Relaxed point defects in MgNa2Nb4O8 (P2/m)

Each is one defect in a periodic cell, named by the atoms that it adds and removes. Nearby atoms may have rearranged, and its site needn't be the most stable one. Unless it was free, the lattice is the bulk crystal's, which may come from another functional.

Mg in place of one Nb atom (Mg7Na12Nb23O48, charge -2, atomic moments summing to 0.8 μB), loosely relaxed in r2SCAN:
90
Lattice="-10.1348 0 0.0108 -5.0674 8.8322 0.0054 0.1281 0 -11.0545" pbc="T T T"
Mg -9.977 -0.001 -10.999
Mg -10.009 2.946 -11.017
Mg -4.95 2.927 -11.01
Mg -10.019 5.905 -11.004
Mg -4.941 5.886 -11.022
Mg -10.081 8.831 -10.964
O -10.829 1.477 -9.797
O -5.741 1.485 -9.79
O -10.825 4.411 -9.811
O -5.758 4.42 -9.814
O -10.809 7.346 -9.785
O -5.762 7.356 -9.805
O -3.372 -0.001 -9.699
O -8.456 2.955 -9.698
O -3.366 2.951 -9.704
O -8.434 5.881 -9.697
O -3.388 5.877 -9.701
O -13.524 8.829 -9.668
Mg -6.731 0 -8.444
Nb -1.629 0.001 -8.446
Nb -9.197 1.473 -8.363
Nb -4.146 1.481 -8.369
Nb -6.713 2.93 -8.441
Nb -1.627 2.953 -8.446
Nb -9.218 4.421 -8.367
Nb -4.151 4.411 -8.372
Nb -11.782 5.898 -8.436
Nb -6.695 5.885 -8.441
Nb -9.209 7.353 -8.365
Nb -4.131 7.359 -8.368
O -5.847 1.485 -7.111
O -0.801 1.479 -7.083
O -3.284 2.949 -7.05
O -10.928 4.413 -7.066
O -5.862 4.421 -7.073
O -10.916 7.347 -7.108
O -5.87 7.357 -7.075
O -8.378 2.96 -7.043
O -8.353 5.882 -7.047
O -3.309 5.872 -7.05
O -13.465 8.829 -7.044
O -8.351 8.831 -7.048
Na 0.062 0 -5.559
Na -7.524 1.453 -5.59
Na -5.006 2.935 -5.561
Na -10.074 5.897 -5.556
Na -12.591 7.377 -5.583
Na -10.097 8.831 -5.594
Na -2.477 1.47 -5.546
Na -10.071 2.937 -5.542
Na -12.6 4.423 -5.537
Na -7.533 4.409 -5.543
Na -5.002 5.895 -5.548
Na -7.544 7.361 -5.54
O -6.711 0.001 -3.989
O -1.645 0.001 -3.987
O -9.207 1.473 -3.954
O -4.141 1.467 -3.956
O -6.712 2.941 -3.989
O -1.644 2.944 -3.991
O -9.21 4.419 -3.955
O -4.142 4.412 -3.96
O -11.779 5.892 -3.983
O -6.712 5.89 -3.985
O -9.208 7.364 -3.951
O -14.274 7.358 -3.948
Nb -10.923 1.47 -2.674
Nb -5.857 1.468 -2.683
Nb -10.924 4.416 -2.677
Nb -5.857 4.412 -2.682
Nb -10.924 7.36 -2.678
Nb -5.856 7.359 -2.679
Nb -8.373 2.945 -2.605
Nb -3.307 2.94 -2.607
Nb -13.441 5.885 -2.6
Nb -8.375 5.889 -2.601
Nb -13.44 8.831 -2.601
Nb -8.374 8.831 -2.593
O -6.627 0 -1.37
O -1.545 0 -1.365
O -11.688 2.945 -1.359
O -6.623 2.942 -1.368
O -11.691 5.889 -1.362
O -6.62 5.886 -1.365
O -9.309 1.476 -1.266
O -4.248 1.471 -1.272
O -9.313 4.42 -1.266
O -4.245 4.413 -1.272
O -9.315 7.361 -1.267
O -4.241 7.358 -1.272

Mg in place of one O atom (Mg7Na12Nb24O47, charge +2), loosely relaxed in r2SCAN:
90
Lattice="-10.1348 0 0.0108 -5.0674 8.8322 0.0054 0.1281 0 -11.0545" pbc="T T T"
Mg -7.467 1.505 -11.037
Mg -10.164 2.97 -11.029
Mg -4.791 2.966 -11.029
Mg -10.017 5.876 -11.023
Mg -4.946 5.875 -11.031
Mg -9.872 8.786 -11.025
Mg -5.175 8.791 -11.039
O -10.842 1.458 -9.763
O -5.788 1.455 -9.835
O -8.407 2.865 -9.761
O -10.834 4.406 -9.765
O -5.742 4.388 -9.766
O -5.763 7.337 -9.765
O -10.815 7.361 -9.757
O -3.351 2.927 -9.655
O -8.44 5.871 -9.673
O -3.377 5.886 -9.67
O -8.421 8.82 -9.652
Nb -9.198 1.435 -8.365
Nb -6.679 2.938 -8.41
Nb -1.623 2.931 -8.414
Nb -9.201 4.391 -8.371
Nb -11.76 5.878 -8.423
Nb -6.693 5.867 -8.427
Nb -4.138 7.344 -8.362
Nb -11.748 8.804 -8.394
Nb -6.693 8.816 -8.41
Nb -4.137 1.457 -8.347
Nb -4.136 4.408 -8.344
Nb -9.201 7.335 -8.34
O -0.781 1.446 -7.089
O -5.858 1.453 -7.071
O -8.35 2.915 -7.066
O -10.911 4.397 -7.085
O -5.855 4.404 -7.078
O -8.356 5.852 -7.057
O -10.921 7.328 -7.062
O -5.847 7.344 -7.084
O -3.289 2.925 -7.046
O -13.42 5.883 -7.039
O -13.421 8.812 -7.044
O -8.36 8.813 -7.042
Na -7.55 1.452 -5.503
Na -2.477 1.453 -5.512
Na -10.077 2.925 -5.517
Na -5.015 2.93 -5.501
Na -7.55 4.393 -5.505
Na -2.477 4.407 -5.508
Na -10.085 5.867 -5.5
Na -5.016 5.867 -5.502
Na -12.616 7.345 -5.493
Na -7.552 7.332 -5.503
Na -10.086 8.809 -5.494
Na -5.009 8.811 -5.512
O -1.663 2.932 -3.971
O -6.735 8.817 -3.966
O -9.24 1.457 -3.932
O -4.174 1.457 -3.938
O -6.741 2.931 -3.948
O -9.245 4.412 -3.929
O -4.181 4.401 -3.918
O -11.811 5.89 -3.937
O -6.743 5.858 -3.947
O -9.255 7.345 -3.916
O -4.175 7.333 -3.928
O -11.812 8.818 -3.936
Nb -5.881 1.459 -2.662
Nb -0.819 1.457 -2.674
Nb -10.963 4.413 -2.656
Nb -5.896 7.334 -2.665
Nb -8.418 2.946 -2.606
Nb -3.33 2.929 -2.604
Nb -5.895 4.396 -2.635
Nb -8.408 5.875 -2.577
Nb -3.338 5.872 -2.578
Nb -10.966 7.351 -2.626
Nb -13.489 8.802 -2.594
Nb -8.404 8.816 -2.603
O -11.736 2.923 -1.352
O -6.688 8.824 -1.365
O -4.252 1.459 -1.253
O -6.688 2.868 -1.251
O -11.725 5.876 -1.324
O -6.659 5.874 -1.335
O -6.697 0.063 -1.243
O -9.292 1.454 -1.162
O -9.353 4.394 -1.242
O -4.261 4.404 -1.244
O -9.332 7.347 -1.239
O -4.292 7.361 -1.237

Mg in place of one O atom (Mg7Na12Nb24O47, charge -2), loosely relaxed in r2SCAN:
90
Lattice="-10.1348 0 0.0108 -5.0674 8.8322 0.0054 0.1281 0 -11.0545" pbc="T T T"
Mg 0.075 0.008 -11.034
Mg -10.062 2.935 -11.023
Mg -4.871 2.944 -11.042
Mg -9.983 5.86 -11.042
Mg -9.951 8.829 -11.032
O -5.704 1.471 -9.887
O -5.688 4.505 -9.909
O -10.77 7.268 -9.883
O -10.845 1.468 -9.787
O -8.517 2.941 -9.771
O -10.832 4.394 -9.81
O -5.766 7.378 -9.816
O -13.581 8.827 -9.769
O -3.356 2.945 -9.699
O -8.435 5.877 -9.719
O -3.358 5.896 -9.727
O -8.437 8.824 -9.69
Nb -6.667 3.041 -8.646
Nb -11.745 8.749 -8.611
Nb -11.76 5.856 -8.472
Nb -6.698 5.916 -8.481
Nb -1.627 0.007 -8.446
Nb -9.154 1.465 -8.41
Nb -1.618 2.936 -8.444
Nb -9.201 4.403 -8.385
Nb -4.147 4.424 -8.411
Nb -9.22 7.356 -8.398
Nb -4.136 7.367 -8.395
Nb -4.19 1.48 -8.293
O -10.884 1.47 -7.073
O -3.238 2.991 -7.054
O -10.907 4.409 -7.076
O -5.864 4.475 -7.146
O -13.426 5.891 -7.06
O -8.356 5.883 -7.064
O -10.932 7.294 -7.136
O -5.848 7.363 -7.09
O -8.295 0.02 -7.048
O -8.255 2.891 -7.046
O -8.309 8.789 -7.047
Mg -6.32 1.531 -6.71
Na -2.497 1.47 -5.555
Na -7.501 4.397 -5.564
Na -4.99 5.915 -5.558
Na -12.567 7.366 -5.563
Na -5.066 8.795 -5.554
Na -10.109 2.969 -5.545
Na -12.563 4.456 -5.541
Na -10.053 5.86 -5.547
Na -7.508 7.323 -5.545
Na -9.909 8.647 -5.46
Na -4.806 3.129 -5.449
Na -7.945 1.4 -5.25
O -6.737 0.007 -3.972
O -1.661 0.002 -3.981
O -6.739 2.927 -3.986
O -1.665 2.944 -3.983
O -11.777 5.905 -3.986
O -6.712 5.878 -3.99
O -9.328 1.475 -3.85
O -4.144 1.47 -3.934
O -9.217 4.396 -3.944
O -4.13 4.458 -3.943
O -9.2 7.321 -3.933
O -14.275 7.386 -3.947
Nb -5.867 1.47 -2.671
Nb -10.945 4.418 -2.667
Nb -5.869 4.41 -2.672
Nb -10.936 7.361 -2.662
Nb -5.864 7.351 -2.675
Nb -8.391 -0.001 -2.551
Nb -0.84 1.472 -2.636
Nb -8.391 2.946 -2.556
Nb -3.319 2.945 -2.599
Nb -13.445 5.899 -2.592
Nb -8.375 5.873 -2.595
Nb -8.384 8.824 -2.594
O -11.696 5.891 -1.353
O -6.63 5.887 -1.361
O -4.238 1.469 -1.27
O -6.618 2.947 -1.346
O -11.727 2.958 -1.331
O -9.326 4.421 -1.253
O -4.238 4.424 -1.272
O -9.303 7.353 -1.267
O -4.257 7.365 -1.251
O -11.685 8.831 -1.338
O -6.658 8.815 -1.342
O -9.351 1.478 -1.223
Mg -5.034 5.916 0.001

Mg in place of one O atom (Mg7Na12Nb24O47, charge +1, atomic moments summing to 0.9 μB), loosely relaxed in r2SCAN:
90
Lattice="-10.1348 0 0.0108 -5.0674 8.8322 0.0054 0.1281 0 -11.0545" pbc="T T T"
Mg -7.471 1.484 -10.996
Mg -10.161 2.969 -11.016
Mg -4.791 2.969 -11.015
Mg -10.024 5.881 -11.007
Mg -4.957 5.874 -11.009
Mg -9.87 8.788 -11.011
Mg -5.146 8.773 -10.997
O -5.75 1.484 -9.854
O -10.854 1.465 -9.781
O -8.41 2.894 -9.78
O -10.843 4.413 -9.771
O -5.744 4.386 -9.77
O -5.809 7.313 -9.774
O -10.808 7.377 -9.774
O -3.346 2.931 -9.656
O -8.45 5.872 -9.675
O -3.402 5.878 -9.673
O -8.418 8.818 -9.652
Nb -6.671 0.018 -8.416
Nb -9.187 1.428 -8.4
Nb -6.675 2.94 -8.406
Nb -1.623 2.929 -8.414
Nb -9.209 4.391 -8.372
Nb -11.783 5.897 -8.422
Nb -6.707 5.864 -8.417
Nb -6.693 8.806 -8.403
Nb -4.132 1.461 -8.344
Nb -4.14 4.408 -8.336
Nb -9.211 7.337 -8.337
Nb -4.176 7.346 -8.35
O -0.786 1.442 -7.086
O -8.353 2.919 -7.063
O -10.915 4.396 -7.084
O -5.857 4.403 -7.06
O -10.927 7.312 -7.058
O -5.887 7.339 -7.054
O -13.421 8.824 -7.061
O -5.844 1.471 -7.05
O -3.284 2.923 -7.036
O -8.372 5.847 -7.045
O -13.408 5.859 -7.023
O -8.368 8.809 -7.03
Na -2.473 1.447 -5.519
Na -7.549 1.455 -5.524
Na -10.074 2.919 -5.536
Na -5.008 2.932 -5.505
Na -7.549 4.392 -5.514
Na -2.468 4.401 -5.514
Na -10.091 5.865 -5.512
Na -5.011 5.87 -5.515
Na -12.617 7.349 -5.518
Na -7.56 7.331 -5.504
Na -10.092 8.807 -5.512
Na -5.009 8.813 -5.532
O -1.659 2.928 -3.97
O -6.729 8.816 -3.961
O -9.237 1.455 -3.935
O -4.168 1.455 -3.936
O -6.738 2.93 -3.948
O -9.242 4.411 -3.931
O -4.177 4.4 -3.917
O -11.809 5.891 -3.939
O -6.74 5.857 -3.945
O -9.251 7.345 -3.915
O -4.173 7.334 -3.93
O -11.809 8.819 -3.941
Nb -5.876 1.457 -2.663
Nb -0.811 1.454 -2.668
Nb -10.958 4.411 -2.658
Nb -5.89 7.332 -2.661
Nb -8.416 2.943 -2.605
Nb -3.327 2.928 -2.603
Nb -5.891 4.393 -2.634
Nb -13.472 5.872 -2.567
Nb -8.406 5.874 -2.576
Nb -10.963 7.352 -2.628
Nb -13.484 8.801 -2.595
Nb -8.399 8.815 -2.598
O -11.731 2.924 -1.352
O -6.672 8.821 -1.359
O -6.691 0.06 -1.251
O -4.247 1.459 -1.255
O -6.69 2.861 -1.256
O -11.722 5.876 -1.328
O -6.657 5.87 -1.336
O -9.282 1.456 -1.173
O -9.352 4.397 -1.246
O -4.259 4.401 -1.245
O -9.33 7.348 -1.241
O -4.286 7.356 -1.24

Mg in place of one O atom (Mg7Na12Nb24O47, charge -1, atomic moments summing to 1 μB), loosely relaxed in r2SCAN:
90
Lattice="-10.1348 0 0.0108 -5.0674 8.8322 0.0054 0.1281 0 -11.0545" pbc="T T T"
Mg 0.09 0.005 -11.037
Mg -10.002 5.881 -11.031
Mg -9.985 8.822 -11.022
O -5.718 1.452 -9.889
O -5.678 4.488 -9.924
O -0.735 1.454 -9.805
O -8.59 2.927 -9.8
O -10.853 4.416 -9.802
O -10.805 7.324 -9.812
O -5.776 7.359 -9.813
O -3.349 2.947 -9.709
O -8.462 5.894 -9.713
O -3.366 5.887 -9.71
O -13.563 8.818 -9.734
O -8.45 8.799 -9.684
Nb -6.748 3.01 -8.787
Nb -11.777 5.874 -8.452
Nb -6.715 5.885 -8.485
Nb -11.784 8.821 -8.484
Nb -9.209 1.456 -8.41
Nb -1.625 2.941 -8.448
Nb -9.225 4.414 -8.394
Nb -4.149 4.396 -8.409
Nb -4.158 7.35 -8.394
Nb -9.224 7.365 -8.37
Nb -6.705 8.822 -8.447
Nb -4.155 1.481 -8.336
O -0.772 1.464 -7.088
O -8.242 2.891 -7.084
O -3.234 2.979 -7.061
O -5.91 4.32 -7.147
O -10.913 4.409 -7.077
O -8.362 5.873 -7.074
O -3.316 5.87 -7.068
O -10.946 7.316 -7.101
O -5.87 7.329 -7.096
O -13.458 8.802 -7.063
O -8.32 8.798 -7.05
Mg -6.288 2.155 -6.622
Na -2.457 1.44 -5.556
Na -5.015 5.876 -5.563
Na -12.586 7.327 -5.554
Na -5.099 8.771 -5.558
Na -10.062 2.944 -5.548
Na -7.56 4.447 -5.524
Na -12.522 4.475 -5.54
Na -10.055 5.88 -5.54
Na -7.538 7.333 -5.537
Na -10.01 8.735 -5.499
Na -7.885 1.146 -5.314
Na -4.558 3.071 -5.326
O -6.701 2.915 -4.044
O -1.657 2.946 -3.99
O -9.213 4.405 -3.951
O -11.768 5.905 -3.969
O -6.704 5.885 -3.992
O -6.721 8.827 -3.971
O -9.285 1.471 -3.888
O -4.113 1.453 -3.921
O -4.1 4.486 -3.918
O -9.202 7.341 -3.938
O -14.267 7.381 -3.94
O -11.782 8.805 -3.94
Nb -5.851 1.466 -2.679
Nb -0.815 1.469 -2.659
Nb -10.926 4.419 -2.67
Nb -5.856 4.413 -2.683
Nb -10.92 7.357 -2.653
Nb -5.858 7.351 -2.674
Nb -8.373 2.944 -2.586
Nb -3.297 2.948 -2.59
Nb -13.429 5.906 -2.576
Nb -8.368 5.877 -2.597
Nb -8.372 8.82 -2.585
Nb -13.447 8.828 -2.548
O -6.608 2.944 -1.368
O -6.621 5.879 -1.368
O -6.612 0.002 -1.346
O -4.228 1.469 -1.27
O -11.712 2.952 -1.344
O -9.314 4.417 -1.263
O -4.227 4.423 -1.274
O -11.683 5.887 -1.343
O -9.299 7.35 -1.256
O -6.637 8.82 -1.348
O -9.335 1.476 -1.244
O -4.25 7.364 -1.248
Mg -10.227 2.94 0.007
Mg -4.974 2.938 -0.013
Mg -5.036 5.909 -0.005

Nb in place of one Na atom (Mg6Na11Nb25O48, charge +2, atomic moments summing to 1.8 μB), loosely relaxed in r2SCAN:
90
Lattice="-10.1348 0 0.0108 -5.0674 8.8322 0.0054 0.1281 0 -11.0545" pbc="T T T"
Mg -10 0 -11.039
Mg -9.998 2.941 -11.04
O -10.819 1.469 -9.768
O -5.762 1.47 -9.782
O -10.816 4.405 -9.771
O -5.76 4.416 -9.787
O -10.828 7.356 -9.781
O -5.751 7.366 -9.776
O -8.446 0 -9.66
O -3.381 0.002 -9.687
O -8.446 2.939 -9.661
O -3.379 2.939 -9.686
O -8.447 5.879 -9.678
O -3.378 5.894 -9.685
Nb -1.632 0.001 -8.452
Nb -1.631 2.942 -8.452
Nb -6.686 2.956 -8.455
Nb -4.14 1.472 -8.372
Nb -9.209 4.42 -8.352
Nb -4.142 4.417 -8.378
Nb -11.762 5.881 -8.444
Nb -6.695 5.894 -8.448
Nb -9.21 7.36 -8.372
Nb -4.143 7.352 -8.357
Nb -11.755 8.82 -8.448
Nb -9.216 1.47 -8.349
O -5.89 1.473 -7.054
O -0.801 1.471 -7.097
O -3.285 2.942 -7.08
O -10.93 4.418 -7.093
O -5.859 4.417 -7.102
O -8.361 5.896 -7.07
O -3.293 5.874 -7.075
O -10.926 7.358 -7.095
O -5.865 7.357 -7.099
O -8.353 8.831 -7.073
O -8.319 0.017 -6.968
O -8.312 2.919 -6.974
Nb -7.537 1.47 -5.52
Na -2.469 1.47 -5.526
Na -10.135 2.978 -5.511
Na -4.934 2.978 -5.53
Na -2.468 4.405 -5.526
Na -7.538 4.518 -5.52
Na -10.071 5.885 -5.518
Na -5.002 5.886 -5.523
Na -12.602 7.253 -5.516
Na -7.539 7.366 -5.52
Na -10.006 8.795 -5.524
Na -5.072 8.795 -5.517
O -6.762 0.02 -4.067
O -6.755 2.923 -4.073
O -9.183 1.467 -3.987
O -4.139 1.469 -3.954
O -1.653 2.94 -3.973
O -11.78 5.875 -3.965
O -6.713 5.897 -3.971
O -6.722 8.83 -3.966
O -9.215 4.413 -3.94
O -4.141 4.415 -3.947
O -14.282 7.355 -3.933
O -9.212 7.354 -3.943
Nb -10.933 1.467 -2.669
Nb -5.859 1.469 -2.692
Nb -10.931 4.412 -2.663
Nb -5.863 4.419 -2.689
Nb -10.932 7.351 -2.683
Nb -5.865 7.355 -2.668
Nb -3.307 2.939 -2.6
Nb -8.386 2.951 -2.588
Nb -13.446 5.877 -2.587
Nb -8.379 5.891 -2.592
Nb -13.455 8.816 -2.581
Nb -8.376 8.829 -2.594
O -6.628 0.001 -1.38
O -1.56 0.001 -1.366
O -11.693 2.937 -1.354
O -6.628 2.939 -1.38
O -11.694 5.893 -1.357
O -6.628 5.877 -1.362
O -9.312 1.47 -1.259
O -4.255 1.47 -1.273
O -9.314 4.416 -1.254
O -4.256 4.405 -1.27
O -9.325 7.367 -1.264
O -4.247 7.356 -1.26
Mg -5.074 2.94 -0.001
Mg -10.135 5.886 0.01
Mg -5.067 5.886 0.004
Mg -10.143 8.831 0.005

Nb in place of one Na atom (Mg6Na11Nb25O48, charge +4), loosely relaxed in r2SCAN:
90
Lattice="-10.1348 0 0.0108 -5.0674 8.8322 0.0054 0.1281 0 -11.0545" pbc="T T T"
Mg -4.974 2.934 -11.048
O -10.811 1.47 -9.765
O -10.814 4.404 -9.765
O -5.777 4.402 -9.764
O -10.844 7.369 -9.759
O -5.75 7.371 -9.771
O -3.413 0.012 -9.666
O -5.79 1.469 -9.728
O -3.409 2.93 -9.667
O -8.456 5.874 -9.665
O -3.385 5.901 -9.671
O -8.444 0.009 -9.621
O -8.443 2.931 -9.621
Nb -1.649 0.002 -8.464
Nb -1.647 2.94 -8.464
Nb -6.703 5.893 -8.451
Nb -6.704 2.951 -8.398
Nb -4.152 4.42 -8.372
Nb -11.77 5.883 -8.445
Nb -9.222 7.354 -8.367
Nb -11.775 8.825 -8.392
Nb -9.226 1.47 -8.321
Nb -4.157 1.472 -8.338
Nb -9.219 4.42 -8.339
Nb -4.153 7.352 -8.345
O -0.823 1.471 -7.108
O -3.283 2.948 -7.083
O -10.946 4.423 -7.113
O -5.863 4.426 -7.094
O -8.367 5.898 -7.078
O -3.3 5.872 -7.083
O -10.93 7.35 -7.083
O -5.882 7.352 -7.12
O -8.351 8.826 -7.078
O -8.362 0.017 -6.907
O -5.898 1.473 -6.907
O -8.355 2.917 -6.908
Nb -7.539 1.469 -5.52
Na -2.469 1.471 -5.526
Na -10.19 3.013 -5.529
Na -4.885 3.012 -5.513
Na -12.603 4.416 -5.515
Na -7.534 4.535 -5.522
Na -10.07 5.886 -5.518
Na -5.001 5.886 -5.522
Na -12.605 7.235 -5.515
Na -7.54 7.353 -5.521
Na -9.948 8.763 -5.503
Na -5.127 8.758 -5.535
O -6.719 0.022 -4.133
O -9.178 1.466 -4.134
O -6.713 2.922 -4.133
O -1.655 2.946 -3.968
O -9.212 4.423 -3.952
O -11.774 5.873 -3.959
O -6.706 5.899 -3.964
O -6.724 8.823 -3.963
O -4.117 1.469 -3.944
O -4.124 4.418 -3.926
O -14.279 7.344 -3.942
O -9.195 7.349 -3.922
Nb -10.919 1.468 -2.703
Nb -5.848 1.471 -2.719
Nb -10.922 4.418 -2.669
Nb -5.853 4.42 -2.701
Nb -10.921 7.351 -2.696
Nb -5.855 7.352 -2.674
Nb -3.292 0.001 -2.588
Nb -8.368 2.948 -2.643
Nb -3.289 2.937 -2.587
Nb -13.438 5.878 -2.585
Nb -8.37 5.889 -2.591
Nb -13.438 8.82 -2.638
O -6.631 0.009 -1.42
O -1.53 0.009 -1.385
O -11.661 2.928 -1.374
O -6.631 2.931 -1.419
O -11.685 5.898 -1.37
O -6.621 5.871 -1.375
O -9.284 1.47 -1.314
O -4.263 1.47 -1.275
O -9.298 4.405 -1.277
O -4.255 4.401 -1.276
O -9.326 7.369 -1.271
O -4.23 7.369 -1.282
Mg -10.099 0.005 0.007
Mg -5.105 0.003 0.006
Mg -10.097 2.937 0.007
Mg -10.134 5.887 0.009
Mg -5.067 5.885 0.004

Nb in place of one Na atom (Mg6Na11Nb25O48, charge -2), loosely relaxed in r2SCAN:
90
Lattice="-10.1348 0 0.0108 -5.0674 8.8322 0.0054 0.1281 0 -11.0545" pbc="T T T"
Mg -9.964 0.033 -10.973
Mg -9.973 2.904 -10.977
Mg -5.007 2.949 -11.006
Mg -10.013 5.872 -11.037
Mg -4.942 5.897 -11.038
Mg -10.093 8.82 -10.991
O -0.747 1.467 -9.851
O -10.803 7.294 -9.856
O -5.759 1.474 -9.778
O -10.809 4.399 -9.829
O -5.744 4.457 -9.842
O -5.74 7.369 -9.838
O -3.39 0.005 -9.73
O -3.38 2.942 -9.735
O -8.447 5.891 -9.724
O -3.381 5.891 -9.734
O -8.423 0.061 -9.564
O -8.434 2.898 -9.597
Nb -1.618 0 -8.469
Nb -1.618 2.947 -8.472
Nb -11.776 5.899 -8.461
Nb -6.711 5.893 -8.465
Nb -4.116 1.48 -8.395
Nb -4.148 4.413 -8.4
Nb -9.215 4.452 -8.374
Nb -4.152 7.331 -8.368
Nb -9.226 7.371 -8.397
Nb -6.718 0.083 -8.252
Nb -6.707 2.894 -8.305
Nb -9.159 1.485 -8.147
O -3.27 0.002 -7.079
O -3.266 2.947 -7.081
O -10.948 4.441 -7.09
O -5.85 4.43 -7.06
O -3.305 5.841 -7.065
O -8.376 5.934 -7.068
O -5.89 7.334 -7.088
O -5.651 1.499 -6.989
O -0.824 1.477 -7.048
O -10.916 7.355 -7.045
O -8.455 3.182 -6.92
O -13.562 8.581 -6.867
Nb -7.551 1.459 -5.891
Na -2.487 1.474 -5.551
Na -2.465 4.402 -5.56
Na -10.061 5.876 -5.556
Na -4.993 5.904 -5.563
Na -7.543 7.371 -5.553
Na -10.136 2.987 -5.518
Na -4.936 2.989 -5.528
Na -7.52 4.518 -5.518
Na -12.584 7.247 -5.505
Na -10.008 8.801 -5.525
Na -5.099 8.792 -5.514
O -6.726 0.011 -4.072
O -6.741 2.912 -4.078
O -9.188 1.474 -4.037
O -4.126 1.47 -3.963
O -1.658 2.941 -3.988
O -9.216 4.431 -3.959
O -4.133 4.415 -3.966
O -11.772 5.864 -3.981
O -6.707 5.904 -3.991
O -14.288 7.339 -3.955
O -9.202 7.353 -3.956
O -6.731 8.83 -3.979
Nb -10.919 1.466 -2.689
Nb -5.861 1.468 -2.72
Nb -10.921 4.406 -2.672
Nb -5.859 4.409 -2.709
Nb -10.93 7.361 -2.701
Nb -5.857 7.357 -2.676
Nb -3.312 0.001 -2.597
Nb -8.377 2.944 -2.636
Nb -3.308 2.936 -2.6
Nb -13.447 5.879 -2.598
Nb -8.375 5.89 -2.603
Nb -13.444 8.825 -2.636
O -6.638 0.006 -1.401
O -1.541 0.002 -1.376
O -11.674 2.935 -1.366
O -6.633 2.935 -1.403
O -11.692 5.889 -1.374
O -6.624 5.877 -1.376
O -9.294 1.469 -1.285
O -4.275 1.47 -1.282
O -9.301 4.403 -1.27
O -4.257 4.41 -1.284
O -9.326 7.365 -1.283
O -4.234 7.372 -1.274

Nb in place of one Na atom (Mg6Na11Nb25O48, charge -4), loosely relaxed in r2SCAN:
90
Lattice="-10.1348 0 0.0108 -5.0674 8.8322 0.0054 0.1281 0 -11.0545" pbc="T T T"
Mg -9.965 0.031 -10.975
Mg -9.994 2.904 -10.997
Mg -10.109 8.812 -10.987
O -10.772 7.267 -9.861
O -10.861 1.47 -9.799
O -5.743 1.497 -9.791
O -10.816 4.406 -9.81
O -5.747 4.431 -9.845
O -5.759 7.362 -9.824
O -3.394 0.011 -9.718
O -3.37 2.951 -9.727
O -8.438 5.891 -9.707
O -3.381 5.906 -9.722
O -8.463 2.941 -9.641
O -8.434 0.067 -9.543
Nb -1.634 0.009 -8.455
Nb -1.62 2.955 -8.453
Nb -11.766 5.918 -8.456
Nb -6.706 5.905 -8.463
Nb -4.123 1.489 -8.383
Nb -6.67 3.001 -8.447
Nb -4.134 4.427 -8.399
Nb -9.219 4.45 -8.369
Nb -4.175 7.339 -8.356
Nb -9.232 7.387 -8.381
Nb -6.804 0.132 -8.13
Nb -9.139 1.493 -8.148
O -3.295 0.012 -7.052
O -3.277 2.964 -7.061
O -10.929 4.437 -7.076
O -5.84 4.461 -7.084
O -3.3 5.84 -7.063
O -8.366 5.92 -7.056
O -5.911 7.334 -7.085
O -0.83 1.491 -7.039
O -5.742 1.655 -7
O -8.31 3.115 -6.991
O -10.913 7.341 -7.025
O -13.613 8.549 -6.82
Nb -7.586 1.372 -5.793
Na -2.487 1.484 -5.534
Na -10.09 2.971 -5.532
Na -4.947 3.012 -5.504
Na -12.588 4.401 -5.53
Na -7.509 4.486 -5.511
Na -10.047 5.876 -5.526
Na -4.988 5.911 -5.547
Na -12.586 7.229 -5.487
Na -7.556 7.37 -5.534
Na -10.032 8.83 -5.517
Na -5.135 8.781 -5.506
O -9.19 1.439 -4.115
O -6.734 2.895 -4.109
O -11.794 8.81 -4.071
O -1.659 0.002 -4.003
O -4.132 1.458 -3.975
O -1.646 2.931 -4.01
O -9.212 4.395 -3.98
O -4.14 4.424 -3.99
O -11.759 5.856 -3.992
O -6.688 5.918 -4.029
O -14.283 7.34 -3.974
O -9.194 7.345 -3.964
Nb -10.887 1.447 -2.687
Nb -5.867 1.444 -2.711
Nb -10.929 4.388 -2.671
Nb -5.885 4.403 -2.699
Nb -10.926 7.334 -2.691
Nb -5.846 7.349 -2.668
Nb -8.395 0.005 -2.628
Nb -8.396 2.875 -2.631
Nb -3.326 2.935 -2.609
Nb -13.451 5.877 -2.596
Nb -8.346 5.853 -2.61
Nb -8.363 8.823 -2.589
O -11.679 2.922 -1.355
O -6.633 2.908 -1.374
O -11.69 5.873 -1.359
O -11.704 8.819 -1.368
O -4.265 1.461 -1.263
O -6.613 5.876 -1.341
O -9.309 7.36 -1.266
O -6.601 8.829 -1.343
O -9.31 1.457 -1.191
O -9.316 4.39 -1.242
O -4.263 4.42 -1.245
O -4.23 7.392 -1.22
Mg -5.085 2.932 -0.003
Mg -10.116 5.866 -0.002
Mg -5.055 5.903 -0.004
